Relaxed structures from a DFT study of interstitial H in amorphous In-Zn oxide (In:Zn = 2:1)

They can include metastable forms and reference structures, such as a clean host or a free molecule. Learned potentials proposed many of the starting structures, and made any amorphous part.

A periodic cell (HIn48O96Zn24, charge -1), relaxed in r2SCAN:
169
Lattice="13.0123 0 0 0 13.0123 0 0 0 13.0123" pbc="T T T"
O 3.597 1.438 0.534
O 10.791 6.492 0.64
In 2.957 12.341 0.657
In 9.208 2.758 0.919
O 2.743 7.899 0.916
In 4.222 9.348 0.851
O 7.747 11.112 0.941
Zn 5.768 4.864 0.973
O 0.914 5.577 1.081
O 7.223 6.191 1.08
Zn 7.299 0.144 1.164
Zn 9.693 11.011 1.191
Zn 1.24 9.283 1.399
O 0.187 12.078 1.443
In 12.131 0.967 1.634
O 0.896 2.26 1.571
O 3.965 5.46 1.641
In 7.475 8.95 1.62
O 11.181 2.884 1.694
O 2.764 10.539 1.83
In 12.958 4.084 2.216
O 10.42 12.626 2.219
O 5.611 12.682 2.247
O 10.805 9.76 2.269
O 8.167 1.389 2.358
O 5.647 3.204 2.376
In 11.196 7.501 2.373
In 4.521 1.392 2.506
O 8.684 4.014 2.553
In 2.255 6.711 2.62
O 0.376 7.93 2.55
O 5.47 9.163 2.557
O 2.755 0.15 2.713
O 8.908 7.835 2.826
In 8.063 5.94 3.039
In 12.041 11.39 3.001
Zn 5.938 11.091 3.197
O 11.509 5.376 3.328
Zn 7.298 2.771 3.379
Zn 10.448 3.732 3.449
Zn 9.366 0.54 3.647
In 4.476 4.478 3.614
O 7.702 10.269 3.633
O 12.601 0.548 3.781
In 2.688 11.418 3.838
In 1.536 1.501 3.852
O 6.199 5.756 3.892
O 0.797 10.532 3.964
O 0.44 3.286 4.069
O 2.6 5.308 4.09
In 9.699 9.479 4.107
O 3.655 2.406 4.19
O 2.724 7.978 4.34
Zn 4.579 8.716 4.259
O 11.244 8.038 4.457
O 10.151 2.23 4.642
In 0.5 8.393 4.602
O 4.463 10.695 4.657
O 11.181 11.004 4.873
O 8.914 5.606 5.022
Zn 0.989 4.649 5.206
O 8.546 12.62 5.182
O 7.069 2.624 5.259
Zn 11.852 1.55 5.386
O 1.831 12.886 5.378
In 11.05 6.202 5.497
Zn 7.466 10.877 5.452
O 0.192 6.51 5.627
O 5.171 7.579 5.812
In 0.092 11.528 5.785
O 5.483 0.193 5.938
O 4.784 4.613 5.888
In 6.651 5.861 5.934
In 3.366 6.374 5.897
In 4.901 2.356 5.974
In 9.045 3.649 6.042
O 9.042 9.822 6.052
O 0.518 9.441 6.368
O 11.019 4.361 6.479
Zn 4.836 11.523 6.489
In 10.001 11.776 6.549
In 7.446 0.815 6.583
O 0.225 2.208 6.622
O 2.012 4.991 6.775
O 11.748 12.942 6.782
O 6.584 10.501 7.139
In 1.554 0.703 7.376
O 7.647 4.71 7.364
O 10.833 7.457 7.445
O 3.269 1.962 7.463
O 8.872 2.169 7.456
Zn 0.933 6.626 7.487
O 7.456 7.444 7.477
O 2.723 7.577 7.595
In 5.582 8.686 7.558
Zn 12.059 9.017 7.554
In 9.162 8.664 7.708
O 4.027 10.259 7.744
O 1.015 11.603 7.73
O 5.98 2.021 7.789
In 12.298 3.564 7.908
In 1.995 9.63 7.921
Zn 2.784 3.773 7.985
O 10.965 10.502 8.027
O 8.56 12.529 7.955
Zn 7.277 3.158 8.572
O 12.94 5.46 8.672
O 0.344 8.265 8.814
In 12.146 12.058 8.84
In 4.58 1.056 8.989
Zn 9.651 1.467 9.031
O 1.168 3.205 9.11
In 7.778 6.022 9.08
In 7.469 11.172 9.102
O 5.28 7.501 9.205
O 0.513 0.744 9.335
O 3.144 12.56 9.276
H 1.168 2.254 9.359
O 3.174 5.082 9.397
O 9.764 5.56 9.547
In 11.47 6.705 9.45
O 8.684 9.442 9.533
O 11.16 2.882 9.59
O 5.871 12.537 9.628
In 3.264 7.207 9.698
O 6.556 4.507 9.905
O 10.813 0.242 9.979
O 2.668 9.343 10.011
In 4.192 10.9 9.97
O 8.046 2.108 10.133
In 1.143 4.871 10.442
O 6.014 9.966 10.377
Zn 1.629 12.488 10.382
O 0.149 11.093 10.463
O 4.3 2.285 10.599
Zn 10.433 4.244 10.804
In 4.621 4.37 10.792
In 0.571 8.889 10.838
Zn 7.141 0.616 10.874
In 12.411 1.75 10.91
O 11.444 8.221 10.853
O 7.826 6.934 10.983
In 6.054 7.919 11.148
O 8.134 11.802 11.06
O 12.191 5.144 11.242
O 1.615 6.879 11.154
In 9.755 9.338 11.327
Zn 7.532 3.562 11.388
O 4.476 6.477 11.574
In 9.841 12.834 11.783
O 2.531 4.153 11.965
In 6.412 11.113 12.244
O 1.582 12.944 12.241
Zn 5.061 1.82 12.341
O 9.137 4.257 12.31
O 4.184 11.035 12.408
O 10.605 10.963 12.401
O 6.147 0.231 12.509
O 5.876 3.646 12.471
In 12.729 11.551 12.512
O 11.715 0.559 12.555
In 1.78 2.214 12.649
O 8.677 1.198 12.733
In 8.844 6.421 12.768
O 0.442 9.597 12.759
In 2.835 6.045 12.87
Zn 12.432 6.012 12.881
O 6.059 9.004 12.945
O 8.857 8.557 13.01

A periodic cell (HIn48O96Zn24, charge -1), relaxed in HSE06:
169
Lattice="13.0123 0 0 0 13.0123 0 0 0 13.0123" pbc="T T T"
O 3.588 1.433 0.523
O 10.783 6.524 0.648
In 2.985 12.335 0.64
In 9.21 2.756 0.917
O 2.756 7.891 0.924
In 4.226 9.347 0.862
O 7.737 11.095 0.942
Zn 5.761 4.864 0.977
O 0.912 5.567 1.108
O 7.227 6.189 1.094
Zn 7.3 0.156 1.151
Zn 9.696 11.021 1.189
Zn 1.243 9.272 1.378
O 0.133 12.06 1.448
In 12.111 0.954 1.616
O 0.876 2.246 1.56
O 3.958 5.462 1.649
In 7.473 8.949 1.605
O 11.176 2.877 1.688
O 2.759 10.543 1.818
In 12.955 4.064 2.219
O 10.409 12.627 2.227
O 10.788 9.76 2.288
O 5.616 12.704 2.254
O 8.165 1.405 2.351
O 5.63 3.202 2.381
In 11.196 7.507 2.382
In 4.513 1.394 2.495
O 8.673 4.026 2.53
In 2.251 6.704 2.618
O 0.376 7.934 2.558
O 5.475 9.168 2.554
O 2.754 0.146 2.697
O 8.881 7.84 2.825
In 8.059 5.942 3.049
In 12.016 11.398 3.018
Zn 5.944 11.096 3.188
O 11.527 5.367 3.321
Zn 7.293 2.783 3.377
Zn 10.425 3.75 3.432
Zn 9.355 0.557 3.648
In 4.473 4.464 3.624
O 7.698 10.275 3.657
O 12.583 0.569 3.756
In 1.52 1.484 3.812
In 2.665 11.422 3.814
O 6.214 5.715 3.915
O 0.789 10.54 3.971
O 0.489 3.285 4.052
O 2.623 5.322 4.092
In 9.686 9.472 4.109
O 3.672 2.388 4.188
O 2.716 7.97 4.334
Zn 4.563 8.725 4.258
O 11.229 8.024 4.45
In 0.501 8.394 4.602
O 4.43 10.703 4.638
O 10.146 2.261 4.65
O 11.188 10.993 4.883
O 8.945 5.575 5.004
Zn 1.004 4.655 5.198
O 8.571 12.629 5.194
O 7.064 2.61 5.261
Zn 11.851 1.555 5.376
O 1.798 12.907 5.355
In 11.053 6.193 5.489
Zn 7.498 10.887 5.48
O 0.184 6.515 5.623
O 5.164 7.559 5.814
In 0.096 11.516 5.792
O 5.506 0.173 5.95
O 4.772 4.596 5.892
In 6.622 5.817 5.949
In 3.361 6.375 5.896
In 4.903 2.32 5.967
In 9.054 3.643 6.056
O 9.067 9.811 6.061
O 0.525 9.437 6.365
O 11.007 4.387 6.52
Zn 4.846 11.496 6.473
In 7.453 0.81 6.59
O 0.188 2.246 6.638
In 10.019 11.778 6.555
O 2.017 4.999 6.773
O 11.77 12.941 6.763
O 6.585 10.454 7.146
In 1.508 0.737 7.338
O 7.655 4.708 7.361
O 3.253 1.939 7.465
O 8.865 2.163 7.463
Zn 0.932 6.626 7.485
O 7.441 7.417 7.506
O 10.821 7.477 7.455
O 2.72 7.574 7.595
In 5.57 8.664 7.551
Zn 12.051 9.033 7.555
In 9.13 8.644 7.701
O 4.024 10.241 7.737
O 1.04 11.618 7.716
O 5.96 2.008 7.781
In 12.29 3.592 7.934
In 1.994 9.629 7.92
O 8.542 12.488 7.921
Zn 2.779 3.772 7.985
O 10.999 10.542 8.022
Zn 7.248 3.147 8.568
O 12.941 5.478 8.694
O 0.348 8.286 8.811
In 12.165 12.079 8.835
In 4.571 1.038 8.986
Zn 9.668 1.536 9.062
O 1.161 3.223 9.116
In 7.799 6.002 9.091
In 7.48 11.16 9.103
O 5.246 7.551 9.228
O 0.529 0.751 9.32
O 3.182 12.532 9.348
H 1.166 2.275 9.358
O 3.177 5.082 9.405
In 11.472 6.726 9.438
O 8.717 9.448 9.525
O 11.184 2.898 9.622
O 9.779 5.582 9.567
O 5.893 12.533 9.589
In 3.252 7.205 9.7
O 6.553 4.513 9.891
In 4.215 10.866 9.944
O 10.819 0.257 9.962
O 2.666 9.346 10.001
O 8.039 2.118 10.14
O 6.028 9.974 10.4
Zn 1.627 12.49 10.386
In 1.151 4.875 10.459
O 0.139 11.104 10.461
O 4.339 2.295 10.572
Zn 7.14 0.597 10.841
Zn 10.461 4.276 10.833
In 4.624 4.373 10.787
O 11.45 8.23 10.836
In 0.574 8.901 10.824
In 12.443 1.746 10.915
O 7.8 6.906 10.991
O 8.139 11.804 11.055
O 1.628 6.883 11.152
In 6.05 7.914 11.156
O 12.218 5.146 11.271
In 9.771 9.338 11.326
Zn 7.527 3.575 11.387
O 4.476 6.468 11.574
In 9.852 12.835 11.756
O 2.527 4.158 11.976
In 6.419 11.116 12.248
Zn 5.052 1.824 12.33
O 9.134 4.265 12.319
O 1.582 12.904 12.262
O 4.216 11.027 12.446
O 10.598 10.968 12.392
O 6.158 0.239 12.492
O 11.72 0.549 12.537
O 5.868 3.657 12.463
In 12.732 11.546 12.511
In 1.76 2.208 12.649
O 8.716 1.188 12.741
O 0.441 9.594 12.74
In 8.83 6.425 12.78
In 2.847 6.042 12.872
Zn 12.429 6.02 12.908
O 6.05 8.988 12.947
O 8.843 8.554 12.983

A periodic cell (In48O96Zn24), relaxed in r2SCAN:
168
Lattice="13.0123 0 0 0 13.0123 0 0 0 13.0123" pbc="T T T"
O 10.821 6.513 0.551
O 3.845 1.387 0.676
In 2.978 12.366 0.667
In 9.23 2.797 0.899
O 2.765 7.897 0.933
In 4.23 9.359 0.86
O 7.78 11.095 0.92
Zn 5.781 4.886 1.004
O 0.946 5.562 1.104
O 7.229 6.235 1.084
Zn 7.352 0.096 1.204
Zn 9.717 11.049 1.159
O 0.245 12.179 1.329
O 0.948 2.328 1.438
Zn 1.259 9.256 1.384
In 12.204 1.046 1.492
In 7.492 8.938 1.602
O 11.214 2.912 1.677
O 3.953 5.437 1.659
O 2.769 10.561 1.811
O 10.484 12.699 2.107
In 13.006 4.078 2.238
O 10.866 9.815 2.207
O 8.188 1.416 2.332
In 11.232 7.529 2.292
O 5.692 12.642 2.319
O 5.654 3.206 2.417
O 8.7 4.035 2.542
O 0.396 7.909 2.518
In 2.287 6.686 2.646
O 5.469 9.124 2.566
O 2.787 0.148 2.744
In 4.629 1.33 2.676
O 8.978 7.833 2.766
In 12.091 11.479 2.936
In 8.075 5.963 3.038
Zn 5.937 11.019 3.221
O 11.533 5.378 3.294
Zn 7.327 2.79 3.384
Zn 10.466 3.738 3.427
Zn 9.419 0.57 3.595
In 4.491 4.471 3.648
O 7.728 10.225 3.593
O 12.636 0.584 3.698
In 2.705 11.395 3.84
In 1.579 1.471 3.915
O 6.209 5.77 3.904
O 0.796 10.551 3.903
In 9.753 9.509 4.043
O 0.483 3.253 4.06
O 2.605 5.286 4.15
O 3.653 2.396 4.251
O 2.71 7.961 4.34
Zn 4.568 8.661 4.275
O 11.278 8.05 4.396
O 10.175 2.241 4.625
In 0.512 8.368 4.561
O 4.459 10.653 4.672
O 11.19 11.058 4.799
O 8.925 5.612 5.006
O 8.538 12.636 5.109
O 7.024 2.646 5.255
Zn 0.974 4.602 5.251
Zn 11.884 1.562 5.361
In 11.049 6.205 5.421
Zn 7.477 10.872 5.41
O 1.826 12.884 5.409
O 0.188 6.489 5.636
In 0.104 11.518 5.748
O 5.117 7.539 5.847
O 5.42 0.2 5.918
O 4.774 4.612 5.913
In 6.636 5.86 5.948
In 9.055 3.662 6.028
In 3.325 6.294 5.978
O 9.067 9.859 5.979
In 4.821 2.382 6.068
O 0.542 9.425 6.305
In 7.389 0.818 6.501
O 11.023 4.396 6.471
Zn 4.826 11.511 6.496
In 10.003 11.826 6.484
O 0.223 2.255 6.635
O 11.779 12.945 6.729
O 1.914 4.902 6.885
O 6.586 10.473 7.106
O 10.767 7.513 7.328
In 1.479 0.702 7.424
O 8.791 2.161 7.391
O 7.67 4.726 7.375
Zn 12.032 9.044 7.398
Zn 0.86 6.593 7.519
O 7.42 7.438 7.481
O 3.196 1.938 7.575
O 2.651 7.52 7.623
In 5.55 8.674 7.568
In 9.084 8.71 7.629
O 1.009 11.538 7.701
O 5.918 1.994 7.829
O 4.015 10.235 7.758
In 12.294 3.631 7.924
In 1.976 9.602 7.917
O 8.523 12.533 7.885
O 10.928 10.492 7.956
Zn 2.483 3.626 8.188
Zn 7.249 3.145 8.536
O 12.822 5.538 8.809
O 0.249 8.313 8.782
In 12.141 11.952 8.818
Zn 9.559 1.404 8.932
In 4.545 1.047 9.085
In 7.772 6.021 9.094
In 7.459 11.18 9.071
O 5.221 7.476 9.207
O 0.439 0.56 9.284
In 11.371 6.929 9.307
O 3.148 12.513 9.319
O 10.963 2.91 9.445
O 0.863 3.087 9.422
O 3.102 5.002 9.457
O 8.668 9.434 9.489
O 9.785 5.682 9.663
In 3.213 7.139 9.706
O 5.881 12.53 9.662
O 10.764 0.207 9.845
O 6.533 4.484 9.882
O 2.636 9.271 10.016
In 4.161 10.849 10
O 8.02 2.093 10.111
O 6.005 9.949 10.363
Zn 1.637 12.542 10.421
In 12.371 1.815 10.52
In 1.064 4.846 10.49
O 0.202 11.092 10.482
O 4.27 2.236 10.753
In 4.62 4.339 10.802
Zn 10.455 4.262 10.791
In 0.548 8.873 10.847
Zn 7.174 0.578 10.852
O 11.411 8.287 10.855
O 7.736 6.903 10.992
O 8.205 11.755 11.034
In 5.99 7.909 11.145
O 1.518 6.828 11.186
In 9.718 9.442 11.297
Zn 7.554 3.572 11.354
O 12.3 4.364 11.594
O 4.412 6.446 11.571
In 9.906 12.927 11.708
O 2.526 4.125 12.007
O 1.754 0.258 12.203
In 6.446 11.094 12.217
O 11.901 0.762 12.309
O 9.126 4.285 12.295
Zn 5.254 1.821 12.426
O 4.176 11.049 12.397
O 10.638 11.064 12.367
O 6.254 0.193 12.531
O 5.916 3.68 12.486
In 12.725 11.572 12.464
O 8.761 1.226 12.713
In 8.839 6.447 12.73
In 2.192 2.267 12.79
O 0.489 9.649 12.753
Zn 12.357 5.689 12.932
In 2.796 6.047 12.893
O 6.053 9.011 12.936
O 8.866 8.584 12.963
